Relaxed crystal structures

CaGe3Te4 (Pm-3m), relaxed in r2SCAN+rVV10:
{"group": "Pm-3m", "cell": {"a": 6.067}, "sites": [["Ca", "1a", 0, 0, 0], ["Ge", "3c", 0, 0.5, 0.5], ["Te", "1b", 0.5, 0.5, 0.5], ["Te", "3d", 0.5, 0, 0]]}
